Relaxed structures from a DFT study of NH3 adsorbed on Mo(110) precovered with 2.3 (Cp) per nm²

They can include metastable forms and reference structures, such as a clean host or a free molecule. Learned potentials proposed many of the starting structures, and made any amorphous part.

A slab (C20H23Mo100N), relaxed in rev-vdW-DF2 with the first 50 atoms held:
144
Lattice="13.6343 0 0 -4.5448 12.8545 0 0 0 22.5" pbc="T T F"
Mo 0 0 6
Mo 2.727 0 6
Mo 5.454 0 6
Mo 8.181 0 6
Mo 10.907 0 6
Mo -0.909 2.571 6
Mo 1.818 2.571 6
Mo 4.545 2.571 6
Mo 7.272 2.571 6
Mo 9.998 2.571 6
Mo -1.818 5.142 6
Mo 0.909 5.142 6
Mo 3.636 5.142 6
Mo 6.363 5.142 6
Mo 9.089 5.142 6
Mo -2.727 7.713 6
Mo 0 7.713 6
Mo 2.727 7.713 6
Mo 5.454 7.713 6
Mo 8.181 7.713 6
Mo -3.636 10.284 6
Mo -0.909 10.284 6
Mo 1.818 10.284 6
Mo 4.545 10.284 6
Mo 7.272 10.284 6
Mo 0.909 1.286 8.226
Mo 3.636 1.286 8.226
Mo 6.363 1.286 8.226
Mo 9.089 1.286 8.226
Mo 11.816 1.286 8.226
Mo 0 3.856 8.226
Mo 2.727 3.856 8.226
Mo 5.454 3.856 8.226
Mo 8.181 3.856 8.226
Mo 10.907 3.856 8.226
Mo -0.909 6.427 8.226
Mo 1.818 6.427 8.226
Mo 4.545 6.427 8.226
Mo 7.272 6.427 8.226
Mo 9.999 6.427 8.226
Mo -1.818 8.998 8.226
Mo 0.909 8.998 8.226
Mo 3.636 8.998 8.226
Mo 6.363 8.998 8.226
Mo 9.089 8.998 8.226
Mo -2.727 11.569 8.226
Mo 0 11.569 8.226
Mo 2.727 11.569 8.226
Mo 5.454 11.569 8.226
Mo 8.181 11.569 8.226
Mo 2.725 0.016 10.446
Mo 10.935 0 10.441
Mo -1.803 5.153 10.433
Mo 6.382 5.151 10.421
Mo -0.016 7.737 10.434
Mo 2.719 7.699 10.449
Mo 8.168 7.705 10.444
Mo 4.551 10.3 10.44
Mo 9.989 10.273 10.443
Mo 0.912 12.834 10.446
Mo 8.186 0.017 10.459
Mo 1.802 2.584 10.478
Mo 4.535 2.57 10.511
Mo 7.253 2.595 10.454
Mo 9.988 2.567 10.451
Mo 12.702 2.58 10.457
Mo 0.928 5.144 10.461
Mo 3.663 5.116 10.477
Mo 9.118 5.138 10.459
Mo 5.434 7.721 10.46
Mo 10.902 7.715 10.459
Mo -0.926 10.3 10.459
Mo 1.834 10.267 10.45
Mo 7.274 10.28 10.459
Mo -4.524 12.85 10.461
Mo 1.831 6.436 12.543
Mo 7.233 6.444 12.54
Mo 0.863 8.993 12.546
Mo 0.029 11.539 12.526
Mo 11.827 1.25 12.55
Mo 0.894 1.318 12.557
Mo 3.646 1.317 12.606
Mo 9.093 1.288 12.57
Mo 8.107 3.796 12.602
Mo -0.929 6.43 12.614
Mo 4.56 6.391 12.57
Mo 9.972 6.369 12.631
Mo 9.1 9.017 12.615
Mo 5.444 11.546 12.613
Mo 6.342 1.186 12.667
Mo 10.873 3.841 12.705
Mo -0.043 3.883 12.679
Mo 2.673 3.88 12.74
Mo -1.868 9.017 12.676
Mo 3.601 8.958 12.71
Mo 6.312 9.01 12.668
Mo 2.762 11.52 12.69
Mo 8.22 11.548 12.671
Mo -2.693 11.617 12.696
Mo 5.468 3.945 12.791
C 7.634 2.143 14.515
C 7.029 3.54 14.616
C 10.223 9.279 14.64
C 8.994 10.151 14.644
C 4.283 11.314 14.65
C 5.308 1.899 14.728
C -1.261 3.853 14.731
C -0.71 5.232 14.653
C 10.54 5.301 14.715
C -1.882 6.158 14.671
C 5.07 9.06 14.748
C -2.251 10.201 14.744
C 5.527 10.471 14.658
C 9.479 11.55 14.748
C 6.565 1.172 14.82
C 3.14 10.372 14.752
H 8.63 1.947 14.95
C 5.569 3.359 14.86
C 10.932 3.917 14.913
C 3.64 9.027 14.946
C -2.725 11.55 14.94
N 2.546 3.954 15.04
H 4.385 1.444 15.124
H -0.702 3.009 15.147
H 9.587 5.662 15.121
H 5.703 8.257 15.14
H -1.281 9.891 15.146
H 8.864 12.362 15.149
H 7.526 4.312 15.22
H 0.16 5.527 15.248
H 2.167 10.659 15.163
H 4.284 12.229 15.25
H -1.825 7.047 15.304
H 10.2 8.381 15.264
H 8.159 9.832 15.274
H 6.357 10.804 15.288
H 6.715 0.267 15.409
H 1.584 4.007 15.384
H 3.059 4.78 15.367
H 3.095 8.229 15.443
H -2.161 12.344 15.426
H 2.977 3.12 15.451
H 10.354 3.18 15.469
H 5.103 3.94 15.662

A slab (C20H23Mo100N), relaxed in rev-vdW-DF2 with the first 50 atoms held:
144
Lattice="13.6343 0 0 -4.5448 12.8545 0 0 0 22.5" pbc="T T F"
Mo 0 0 6
Mo 2.727 0 6
Mo 5.454 0 6
Mo 8.181 0 6
Mo 10.907 0 6
Mo -0.909 2.571 6
Mo 1.818 2.571 6
Mo 4.545 2.571 6
Mo 7.272 2.571 6
Mo 9.998 2.571 6
Mo -1.818 5.142 6
Mo 0.909 5.142 6
Mo 3.636 5.142 6
Mo 6.363 5.142 6
Mo 9.089 5.142 6
Mo -2.727 7.713 6
Mo 0 7.713 6
Mo 2.727 7.713 6
Mo 5.454 7.713 6
Mo 8.181 7.713 6
Mo -3.636 10.284 6
Mo -0.909 10.284 6
Mo 1.818 10.284 6
Mo 4.545 10.284 6
Mo 7.272 10.284 6
Mo 0.909 1.286 8.226
Mo 3.636 1.286 8.226
Mo 6.363 1.286 8.226
Mo 9.089 1.286 8.226
Mo 11.816 1.286 8.226
Mo 0 3.856 8.226
Mo 2.727 3.856 8.226
Mo 5.454 3.856 8.226
Mo 8.181 3.856 8.226
Mo 10.907 3.856 8.226
Mo -0.909 6.427 8.226
Mo 1.818 6.427 8.226
Mo 4.545 6.427 8.226
Mo 7.272 6.427 8.226
Mo 9.999 6.427 8.226
Mo -1.818 8.998 8.226
Mo 0.909 8.998 8.226
Mo 3.636 8.998 8.226
Mo 6.363 8.998 8.226
Mo 9.089 8.998 8.226
Mo -2.727 11.569 8.226
Mo 0 11.569 8.226
Mo 2.727 11.569 8.226
Mo 5.454 11.569 8.226
Mo 8.181 11.569 8.226
Mo 2.734 0.007 10.45
Mo 1.828 2.566 10.426
Mo 4.533 2.589 10.438
Mo 7.27 2.567 10.444
Mo 9.999 2.552 10.441
Mo -1.813 5.147 10.42
Mo 3.651 5.146 10.432
Mo -0.029 7.711 10.43
Mo 8.173 7.707 10.433
Mo -3.63 10.303 10.45
Mo -0.91 10.284 10.447
Mo 1.807 10.264 10.434
Mo 3.629 12.844 10.406
Mo -0.001 0.009 10.468
Mo 5.458 0.003 10.476
Mo -0.905 2.569 10.486
Mo 0.933 5.138 10.469
Mo 6.363 5.148 10.475
Mo 9.106 5.123 10.479
Mo 2.729 7.696 10.469
Mo 5.438 7.729 10.466
Mo 10.887 7.718 10.466
Mo 4.535 10.297 10.465
Mo 7.292 10.267 10.452
Mo 6.381 12.832 10.463
Mo 6.351 1.349 12.544
Mo -0.901 6.438 12.55
Mo 7.268 6.424 12.547
Mo 9.998 6.406 12.545
Mo 5.514 11.539 12.538
Mo 9.113 1.307 12.566
Mo 5.497 3.844 12.557
Mo -0.014 3.915 12.561
Mo 1.83 6.427 12.553
Mo 0.918 9.019 12.617
Mo 6.341 9.002 12.566
Mo -2.743 11.516 12.599
Mo 0.942 1.332 12.691
Mo 3.654 1.298 12.658
Mo 11.784 1.26 12.695
Mo 8.185 3.811 12.721
Mo 2.744 3.856 12.688
Mo 10.939 3.88 12.719
Mo 4.53 6.432 12.709
Mo 9.057 8.944 12.688
Mo -1.851 9.014 12.663
Mo 3.607 9.017 12.687
Mo 0.048 11.545 12.653
Mo 2.762 11.617 12.673
Mo 8.22 11.559 12.712
C 10.141 1.49 14.626
C 8.915 2.365 14.638
C 1.094 3.161 14.6
C 2.092 9.293 14.635
C 0.844 10.141 14.638
C -2.632 10.392 14.634
C -3.887 11.23 14.639
C 11.305 2.403 14.749
C -3.085 8.98 14.728
C 3.234 10.242 14.719
C 1.3 11.553 14.717
C 2.492 1.307 14.777
C 1.08 1.703 14.827
C 3.321 2.52 14.79
C 2.448 3.69 14.837
C 9.398 3.758 14.77
C 8.613 10.284 14.752
H 0.224 3.785 14.889
C 10.833 3.757 14.95
C 9.119 8.945 14.931
C 2.735 11.59 14.901
N 4.653 6.403 15.016
H -2.451 8.178 15.121
H 4.207 9.96 15.133
H 0.677 12.353 15.132
H 2.831 0.372 15.227
H 10.125 0.568 15.217
H 8.047 2.042 15.221
H 12.248 2.078 15.192
H 4.329 2.529 15.207
H 8.783 4.558 15.196
H 7.641 10.576 15.16
H 4.91 5.467 15.346
H 5.386 7.058 15.306
H 2.084 8.403 15.273
H 0.021 9.814 15.281
H -1.81 10.723 15.278
H -3.89 12.124 15.266
H 8.576 8.127 15.4
H 3.278 12.388 15.406
H 0.372 1.215 15.502
H 11.391 4.54 15.461
H 2.637 4.556 15.472
H 3.773 6.679 15.464

A slab (C20H23Mo100N), relaxed in rev-vdW-DF2 with the first 50 atoms held:
144
Lattice="13.6343 0 0 -4.5448 12.8545 0 0 0 22.5" pbc="T T F"
Mo 0 0 6
Mo 2.727 0 6
Mo 5.454 0 6
Mo 8.181 0 6
Mo 10.907 0 6
Mo -0.909 2.571 6
Mo 1.818 2.571 6
Mo 4.545 2.571 6
Mo 7.272 2.571 6
Mo 9.998 2.571 6
Mo -1.818 5.142 6
Mo 0.909 5.142 6
Mo 3.636 5.142 6
Mo 6.363 5.142 6
Mo 9.089 5.142 6
Mo -2.727 7.713 6
Mo 0 7.713 6
Mo 2.727 7.713 6
Mo 5.454 7.713 6
Mo 8.181 7.713 6
Mo -3.636 10.284 6
Mo -0.909 10.284 6
Mo 1.818 10.284 6
Mo 4.545 10.284 6
Mo 7.272 10.284 6
Mo 0.909 1.286 8.226
Mo 3.636 1.286 8.226
Mo 6.363 1.286 8.226
Mo 9.089 1.286 8.226
Mo 11.816 1.286 8.226
Mo 0 3.856 8.226
Mo 2.727 3.856 8.226
Mo 5.454 3.856 8.226
Mo 8.181 3.856 8.226
Mo 10.907 3.856 8.226
Mo -0.909 6.427 8.226
Mo 1.818 6.427 8.226
Mo 4.545 6.427 8.226
Mo 7.272 6.427 8.226
Mo 9.999 6.427 8.226
Mo -1.818 8.998 8.226
Mo 0.909 8.998 8.226
Mo 3.636 8.998 8.226
Mo 6.363 8.998 8.226
Mo 9.089 8.998 8.226
Mo -2.727 11.569 8.226
Mo 0 11.569 8.226
Mo 2.727 11.569 8.226
Mo 5.454 11.569 8.226
Mo 8.181 11.569 8.226
Mo 10.89 0.006 10.45
Mo 4.557 2.584 10.442
Mo 10.011 2.555 10.422
Mo 6.372 5.146 10.404
Mo 0.012 7.692 10.428
Mo 2.71 7.724 10.448
Mo 8.192 7.729 10.438
Mo -3.629 10.304 10.412
Mo 1.829 10.278 10.43
Mo 7.275 10.286 10.442
Mo -1.824 12.847 10.435
Mo 8.166 0 10.458
Mo 13.618 0.011 10.463
Mo -0.916 2.595 10.464
Mo 1.838 2.556 10.456
Mo 7.288 2.554 10.456
Mo 0.902 5.128 10.476
Mo 9.097 5.14 10.478
Mo 11.8 5.148 10.454
Mo 3.631 5.156 10.46
Mo -2.705 7.713 10.461
Mo 5.47 7.698 10.464
Mo -0.881 10.272 10.473
Mo 4.544 10.283 10.477
Mo 0.909 12.843 10.484
Mo 0.035 3.812 12.542
Mo 8.181 3.854 12.522
Mo 4.509 6.436 12.546
Mo 3.657 8.969 12.536
Mo 0.88 1.271 12.563
Mo 5.446 3.812 12.587
Mo -1.832 9.049 12.553
Mo 9.076 8.989 12.604
Mo -2.733 11.549 12.562
Mo 0.01 11.534 12.552
Mo 5.499 11.536 12.556
Mo 8.166 11.573 12.572
Mo 3.602 1.235 12.703
Mo 6.339 1.313 12.682
Mo 9.091 1.271 12.699
Mo 11.812 1.265 12.684
Mo 2.789 3.845 12.707
Mo 10.896 3.825 12.716
Mo -0.917 6.432 12.7
Mo 1.816 6.403 12.69
Mo 7.248 6.39 12.675
Mo 9.981 6.476 12.672
Mo 0.911 8.963 12.724
Mo 6.405 9.005 12.72
Mo 2.715 11.552 12.685
C 5.596 2.683 14.63
C 9.296 3.182 14.611
C 4.381 3.583 14.639
C 9.205 7.887 14.64
C -0.749 8.281 14.604
C 7.961 8.74 14.643
C 5.079 1.294 14.745
C 8.746 6.484 14.737
C 6.817 7.802 14.744
C 10.565 1.228 14.769
C 9.177 1.718 14.823
C 11.471 2.39 14.791
C 3.203 2.688 14.755
C 0.525 6.342 14.796
C -0.855 6.826 14.835
C 1.432 7.504 14.8
C 3.646 1.325 14.94
C 10.68 3.614 14.867
H 8.455 3.831 14.911
C 7.311 6.454 14.915
C 0.631 8.732 14.861
H -1.583 8.956 14.882
N 2.965 11.428 14.973
H 10.853 0.278 15.223
H 5.667 0.487 15.188
H 12.473 2.333 15.219
H 2.247 3.017 15.175
H 4.419 4.492 15.25
H 0.81 5.389 15.243
H 9.374 5.708 15.177
H 2.428 7.451 15.246
H 5.847 8.096 15.158
H 7.965 9.653 15.246
H 3.666 10.704 15.169
H 6.447 2.979 15.251
H 10.044 8.21 15.262
H 3.067 0.544 15.43
H 6.761 5.656 15.413
H 3.318 12.313 15.352
H 10.969 4.456 15.5
H -1.616 6.377 15.478
H 2.098 11.172 15.457
H 8.469 1.335 15.569
H 0.849 9.538 15.566

A slab (C20H23Mo100N), relaxed in rev-vdW-DF2 with the first 50 atoms held:
144
Lattice="13.6343 0 0 -4.5448 12.8545 0 0 0 22.5" pbc="T T F"
Mo 0 0 6
Mo 2.727 0 6
Mo 5.454 0 6
Mo 8.181 0 6
Mo 10.907 0 6
Mo -0.909 2.571 6
Mo 1.818 2.571 6
Mo 4.545 2.571 6
Mo 7.272 2.571 6
Mo 9.998 2.571 6
Mo -1.818 5.142 6
Mo 0.909 5.142 6
Mo 3.636 5.142 6
Mo 6.363 5.142 6
Mo 9.089 5.142 6
Mo -2.727 7.713 6
Mo 0 7.713 6
Mo 2.727 7.713 6
Mo 5.454 7.713 6
Mo 8.181 7.713 6
Mo -3.636 10.284 6
Mo -0.909 10.284 6
Mo 1.818 10.284 6
Mo 4.545 10.284 6
Mo 7.272 10.284 6
Mo 0.909 1.286 8.226
Mo 3.636 1.286 8.226
Mo 6.363 1.286 8.226
Mo 9.089 1.286 8.226
Mo 11.816 1.286 8.226
Mo 0 3.856 8.226
Mo 2.727 3.856 8.226
Mo 5.454 3.856 8.226
Mo 8.181 3.856 8.226
Mo 10.907 3.856 8.226
Mo -0.909 6.427 8.226
Mo 1.818 6.427 8.226
Mo 4.545 6.427 8.226
Mo 7.272 6.427 8.226
Mo 9.999 6.427 8.226
Mo -1.818 8.998 8.226
Mo 0.909 8.998 8.226
Mo 3.636 8.998 8.226
Mo 6.363 8.998 8.226
Mo 9.089 8.998 8.226
Mo -2.727 11.569 8.226
Mo 0 11.569 8.226
Mo 2.727 11.569 8.226
Mo 5.454 11.569 8.226
Mo 8.181 11.569 8.226
Mo 10.89 0.007 10.45
Mo 4.557 2.584 10.442
Mo 10.011 2.555 10.421
Mo 6.372 5.145 10.404
Mo 0.013 7.692 10.428
Mo 2.711 7.724 10.448
Mo 8.192 7.728 10.438
Mo -3.629 10.304 10.411
Mo 1.829 10.278 10.43
Mo 7.275 10.286 10.441
Mo -1.824 12.847 10.435
Mo 8.166 0 10.458
Mo 13.618 0.011 10.462
Mo -0.916 2.595 10.464
Mo 1.838 2.557 10.456
Mo 7.288 2.554 10.456
Mo 0.902 5.128 10.476
Mo 9.097 5.14 10.477
Mo 11.8 5.148 10.454
Mo 3.631 5.156 10.461
Mo -2.705 7.713 10.461
Mo 5.47 7.698 10.464
Mo -0.881 10.272 10.473
Mo 4.544 10.283 10.477
Mo 0.909 12.843 10.484
Mo 0.036 3.812 12.542
Mo 8.18 3.853 12.522
Mo 4.509 6.435 12.546
Mo 3.657 8.969 12.536
Mo 0.88 1.27 12.563
Mo 5.446 3.81 12.588
Mo -1.833 9.048 12.553
Mo 9.075 8.988 12.605
Mo -2.733 11.548 12.562
Mo 0.01 11.533 12.553
Mo 5.499 11.536 12.555
Mo 8.166 11.573 12.572
Mo 3.601 1.235 12.703
Mo 6.339 1.312 12.682
Mo 9.091 1.271 12.701
Mo 11.813 1.266 12.684
Mo 2.789 3.845 12.706
Mo 10.897 3.825 12.716
Mo -0.916 6.432 12.701
Mo 1.817 6.404 12.691
Mo 7.248 6.389 12.675
Mo 9.98 6.475 12.672
Mo 0.911 8.964 12.724
Mo 6.404 9.005 12.72
Mo 2.715 11.552 12.685
C 5.596 2.672 14.63
C 9.295 3.179 14.611
C 4.386 3.579 14.64
C 9.203 7.887 14.64
C -0.757 8.27 14.602
C 7.958 8.739 14.643
C 5.071 1.286 14.744
C 8.745 6.483 14.736
C 6.815 7.8 14.744
C 10.568 1.227 14.77
C 9.179 1.715 14.825
C 11.472 2.391 14.791
C 3.204 2.69 14.755
C 0.534 6.344 14.799
C -0.85 6.815 14.837
C 1.432 7.512 14.799
C 3.638 1.324 14.939
C 10.679 3.614 14.866
H 8.453 3.826 14.91
C 7.309 6.452 14.915
C 0.62 8.734 14.858
H -1.597 8.937 14.879
N 2.979 11.42 14.972
H 3.74 10.752 15.148
H 10.857 0.278 15.223
H 5.653 0.473 15.185
H 12.474 2.337 15.219
H 2.249 3.025 15.175
H 0.828 5.393 15.246
H 9.374 5.707 15.176
H 2.427 7.468 15.246
H 5.845 8.092 15.159
H 7.961 9.651 15.246
H 6.449 2.962 15.252
H 4.429 4.487 15.251
H 10.041 8.21 15.263
H 3.055 0.547 15.428
H 6.76 5.653 15.412
H 3.259 12.322 15.371
H 10.965 4.455 15.5
H -1.608 6.36 15.479
H 2.139 11.08 15.45
H 8.472 1.33 15.569
H 0.824 9.54 15.569
